Relaxed structures: Fm-3m SrS(100) on Pn-3m Cu2O(111)

5 cells of SrS(100) on 3 of Cu2O(111), with [001] along [10-1]; the film is strained by +3.4% and −0.5% in the plane and −0.3% along its normal. The learned potential PET-MAD placed the film on the substrate, for up to three pairs of terminations. DFT then relaxed up to 6 Å on each side of the interface, with the rest of the substrate held and the rest of the film rigid, and the same atoms of each slab alone.

The interface (108 Cu, 54 O, 30 S and 30 Sr atoms), relaxed in r2SCAN+rVV10:
222
Lattice="5.996 0 0 -2.998 15.578 0 0 0 51.2" pbc="T T F"
O 2.998 1.244 6.886
O 0.001 6.436 6.886
O 2.999 11.629 6.886
Cu 1.519 0.443 7.54
Cu 4.517 5.636 7.54
Cu 1.519 10.829 7.54
Cu 4.487 0.474 7.557
Cu 2.973 2.923 7.552
Cu 1.489 5.667 7.557
Cu -0.025 8.116 7.552
Cu -1.509 10.86 7.557
Cu 2.973 13.309 7.552
Cu 0.065 2.376 7.769
Cu 3.063 7.569 7.769
Cu 0.065 12.762 7.769
O 2.997 4.708 8.043
O -0.001 9.901 8.043
O 2.997 15.093 8.043
O -0.016 3.453 9.332
O 2.982 8.646 9.332
O -0.016 13.838 9.332
Cu 3.002 4.97 9.881
Cu -0.008 5.177 9.91
Cu 0.004 10.162 9.881
Cu 2.99 10.37 9.91
Cu 3.002 15.355 9.881
Cu -0.008 15.562 9.91
Cu 1.473 2.617 10.004
Cu 4.5 2.603 9.997
Cu 1.502 7.796 9.997
Cu 4.471 7.809 10.004
Cu -1.496 12.989 9.997
Cu 1.473 13.002 10.004
O 2.985 1.713 10.518
O -0.013 6.906 10.518
O 2.985 12.098 10.518
O 0 0 11.716
O 2.998 5.193 11.716
O 0 10.385 11.716
Cu 0 1.731 12.328
Cu 2.998 1.731 12.328
Cu 1.499 4.327 12.328
Cu 4.497 4.327 12.328
Cu 0 6.923 12.328
Cu 2.998 6.923 12.328
Cu -1.499 9.52 12.328
Cu 1.499 9.52 12.328
Cu 0 12.116 12.328
Cu 2.998 12.116 12.328
Cu -1.499 14.713 12.328
Cu 1.499 14.713 12.328
O 0 3.462 12.94
O 2.998 8.654 12.94
O 0 13.847 12.94
O 2.998 1.731 14.164
O 0 6.923 14.164
O 2.998 12.116 14.164
Cu 1.499 0.865 14.776
Cu 4.497 0.865 14.776
Cu 0 3.462 14.776
Cu 2.998 3.462 14.776
Cu 1.499 6.058 14.776
Cu 4.497 6.058 14.776
Cu 0 8.654 14.776
Cu 2.998 8.654 14.776
Cu -1.499 11.251 14.776
Cu 1.499 11.251 14.776
Cu 0 13.847 14.776
Cu 2.998 13.847 14.776
O 0 0 15.388
O 2.998 5.193 15.388
O 0 10.385 15.388
O 0 3.462 16.612
O 2.998 8.654 16.612
O 0 13.847 16.612
Cu 0 0 17.223
Cu 2.998 0 17.223
Cu 1.499 2.596 17.223
Cu 4.497 2.596 17.223
Cu 0 5.193 17.223
Cu 2.998 5.193 17.223
Cu -1.499 7.789 17.223
Cu 1.499 7.789 17.223
Cu 0 10.385 17.223
Cu 2.998 10.385 17.223
Cu -1.499 12.982 17.223
Cu 1.499 12.982 17.223
O 2.998 1.731 17.835
O 0 6.923 17.835
O 2.998 12.116 17.835
O 0 0 19.059
O 2.998 5.193 19.059
O 0 10.385 19.059
Cu 0 1.731 19.671
Cu 2.998 1.731 19.671
Cu 1.499 4.327 19.671
Cu 4.497 4.327 19.671
Cu 0 6.923 19.671
Cu 2.998 6.923 19.671
Cu -1.499 9.52 19.671
Cu 1.499 9.52 19.671
Cu 0 12.116 19.671
Cu 2.998 12.116 19.671
Cu -1.499 14.713 19.671
Cu 1.499 14.713 19.671
O 0 3.462 20.283
O 2.998 8.654 20.283
O 0 13.847 20.283
O 2.998 1.731 21.507
O 0 6.923 21.507
O 2.998 12.116 21.507
Cu 1.499 0.865 22.119
Cu 4.497 0.865 22.119
Cu 0 3.462 22.119
Cu 2.998 3.462 22.119
Cu 1.499 6.058 22.119
Cu 4.497 6.058 22.119
Cu 0 8.654 22.119
Cu 2.998 8.654 22.119
Cu -1.499 11.251 22.119
Cu 1.499 11.251 22.119
Cu 0 13.847 22.119
Cu 2.998 13.847 22.119
O 0.001 0.001 22.686
O 0 10.385 22.68
O 3.003 5.191 22.763
O 0.142 3.455 23.929
O 3.035 8.655 23.938
O -0.257 13.857 23.926
Cu 1.687 2.575 24.501
Cu 4.604 2.567 24.526
Cu 0.15 5.237 24.483
Cu 1.487 7.766 24.463
Cu -0.376 10.455 24.463
Cu 1.25 12.924 24.508
Cu 2.871 15.449 24.5
Cu 2.892 0.026 24.571
Cu 3.337 5.24 24.592
Cu -1.437 7.771 24.585
Cu 2.838 10.394 24.581
Cu -1.8 12.99 24.572
O 3.135 1.719 25.299
O 0.063 6.911 25.293
O 2.713 12.1 25.3
O -0.639 10.431 26.272
O 2.692 15.404 26.316
Cu 0.97 9.558 26.43
Cu 0.114 1.599 26.509
O 3.609 5.291 26.473
Cu 3.004 7.048 26.513
Cu 1.122 14.469 26.537
Cu 5.144 4.242 26.644
Cu 2.055 4.27 26.608
Cu -0.354 12.214 26.588
Cu -1.751 14.622 26.932
Cu 3.885 9.527 27.006
Cu 3.595 2.172 27.116
O 0.629 3.24 27.101
Cu 0.58 6.402 27.1
O 2.28 8.571 27.201
Cu 2.153 11.972 27.15
O -0.249 13.776 27.558
S 3.961 2.674 29.229
S 1.051 5.936 29.228
Sr 4.084 5.964 29.225
S 1.606 12.014 29.315
Sr 1.009 2.706 29.408
Sr 1.4 9.02 29.415
Sr -1.482 12.237 29.393
Sr 1.073 15.154 29.389
S -1.555 9.069 29.465
S -1.969 15.334 29.571
Sr 4.129 2.761 32.341
Sr 1.162 5.911 32.33
S 4.156 5.855 32.259
S 1.133 2.84 32.38
Sr -1.714 9.022 32.357
S 1.289 8.999 32.401
S -1.667 12.138 32.367
Sr 1.329 12.106 32.365
Sr -1.826 15.249 32.41
S 1.165 15.222 32.375
Sr 1.215 2.779 35.352
S 4.213 2.779 35.352
S 1.215 5.895 35.352
Sr 4.213 5.895 35.352
Sr 1.215 9.011 35.352
S 4.213 9.011 35.352
Sr -1.783 12.126 35.352
S 1.215 12.126 35.352
S -1.783 15.242 35.352
Sr 1.215 15.242 35.352
S 1.215 2.779 38.356
Sr 4.213 2.779 38.356
Sr 1.215 5.895 38.356
S 4.213 5.895 38.356
S 1.215 9.011 38.356
Sr 4.213 9.011 38.356
S -1.783 12.126 38.356
Sr 1.215 12.126 38.356
Sr -1.783 15.242 38.356
S 1.215 15.242 38.356
Sr 1.22 2.784 41.365
S 4.217 2.78 41.35
S 1.219 5.896 41.35
Sr 4.218 5.899 41.365
Sr 1.22 9.015 41.365
S 4.217 9.012 41.35
Sr -1.778 12.13 41.365
S 1.219 12.127 41.35
S -1.779 15.243 41.35
Sr 1.22 15.246 41.365
S 1.218 2.78 44.337
Sr 4.215 2.78 44.289
Sr 1.217 5.896 44.289
S 4.216 5.896 44.337
S 1.218 9.011 44.337
Sr 4.215 9.011 44.289
S -1.78 12.127 44.337
Sr 1.217 12.127 44.289
Sr -1.78 15.242 44.289
S 1.218 15.243 44.337

The strained slab of Fm-3m SrS(100) alone (30 S and 30 Sr atoms), relaxed in r2SCAN+rVV10:
60
Lattice="5.996 0 0 -2.998 15.578 0 0 0 28" pbc="T T F"
S 4.215 2.784 6.518
S 1.218 5.9 6.518
S 4.215 9.015 6.518
S 1.218 12.131 6.518
S -1.78 15.247 6.518
Sr 1.217 2.783 6.566
Sr 4.215 5.899 6.566
Sr 1.217 9.014 6.566
Sr -1.781 12.13 6.566
Sr 1.217 15.245 6.566
S 1.216 2.785 9.504
Sr 4.215 2.784 9.488
Sr 1.216 5.9 9.488
S 4.214 5.9 9.504
S 1.216 9.016 9.504
Sr 4.215 9.015 9.488
S -1.782 12.132 9.504
Sr 1.216 12.131 9.488
Sr -1.782 15.246 9.488
S 1.216 15.247 9.504
Sr 1.216 2.783 12.497
S 4.214 2.783 12.497
S 1.216 5.899 12.497
Sr 4.214 5.899 12.497
Sr 1.216 9.014 12.497
S 4.214 9.014 12.497
Sr -1.782 12.13 12.497
S 1.216 12.13 12.497
S -1.782 15.246 12.497
Sr 1.216 15.246 12.497
S 1.216 2.783 15.501
Sr 4.214 2.783 15.501
Sr 1.216 5.899 15.501
S 4.214 5.899 15.501
S 1.216 9.014 15.501
Sr 4.214 9.014 15.501
S -1.782 12.13 15.501
Sr 1.216 12.13 15.501
Sr -1.782 15.246 15.501
S 1.216 15.246 15.501
Sr 1.221 2.788 18.509
S 4.218 2.784 18.495
S 1.22 5.9 18.495
Sr 4.218 5.903 18.509
Sr 1.22 9.019 18.509
S 4.218 9.016 18.495
Sr -1.778 12.134 18.509
S 1.22 12.131 18.495
S -1.778 15.247 18.495
Sr 1.22 15.25 18.509
Sr 4.216 2.784 21.434
Sr 1.218 5.899 21.434
Sr 4.216 9.015 21.434
Sr 1.218 12.131 21.434
Sr -1.78 15.246 21.434
S 1.218 2.784 21.482
S 4.216 5.9 21.482
S 1.218 9.015 21.482
S -1.78 12.131 21.482
S 1.218 15.247 21.482
